Relaxed point defects in Rb2Zn3SiP4 (C222)

Each is one defect in a periodic cell, named by the atoms that it adds and removes. Nearby atoms may have rearranged, and its site needn't be the most stable one. Unless it was free, the lattice is the bulk crystal's, which may come from another functional.

One Si vacancy (P24Rb12Si5Zn18), relaxed in r2SCAN:
59
Lattice="0 0 11.1709 -8.4008 7.2062 -5.5855 -8.4008 -7.2062 5.5855" pbc="T T T"
Zn -8.369 7.073 -5.2
Rb -7.053 3.696 -1.4
Rb -12.636 3.552 -1.311
P -9.948 5.511 -1.233
Zn -8.428 7.073 -0.387
Zn -11.253 0.03 0.001
Zn -8.448 0.021 0.029
Zn -5.644 0.034 0.006
Rb -9.84 3.605 1.449
P -7.144 5.954 1.441
P -4.162 -1.304 1.48
P -12.624 1.37 1.509
P -6.878 1.44 1.493
P -9.975 -1.327 1.574
Zn -14.436 -0.176 2.79
Zn -2.362 -0.176 2.795
Si -11.306 0.086 2.816
Zn -8.399 0.054 2.792
Si -5.492 0.086 2.768
P -6.822 -1.327 4.01
P -12.635 -1.304 4.105
P -9.919 1.44 4.091
P -4.173 1.37 4.075
Rb -6.957 3.605 4.135
P -9.654 5.954 4.144
Rb -9.818 -3.605 4.212
Zn -2.834 -0.187 5.574
Zn -11.153 0.034 5.578
Zn -8.349 0.021 5.556
Zn -5.545 0.03 5.583
Zn -13.818 -0.169 5.824
Rb -6.974 -3.42 6.835
P -6.85 5.511 6.817
Rb -4.162 3.552 6.895
Rb -12.497 -3.68 6.961
P -9.844 -1.386 7.009
Rb -9.744 3.696 6.984
P -12.48 1.436 7.107
P -6.899 1.4 7.084
P -4.369 -1.378 7.187
P -9.177 -5.765 7.606
Si -11.141 0.007 8.338
Zn -2.797 0.09 8.266
Zn -8.399 -0.004 8.378
Si -5.656 0.007 8.417
Zn -14.001 0.09 8.489
P -7.621 -5.765 9.15
P -12.428 -1.378 9.568
P -4.317 1.436 9.648
P -6.954 -1.386 9.746
P -9.899 1.4 9.671
Rb -4.3 -3.68 9.795
Rb -9.823 -3.42 9.92
Zn -2.979 -0.169 10.931
Zn -13.964 -0.187 11.181
Rb -6.98 -3.605 12.543
P -9.664 -5.8 12.56
Si -8.399 -7.052 13.963
P -7.134 -5.8 15.366
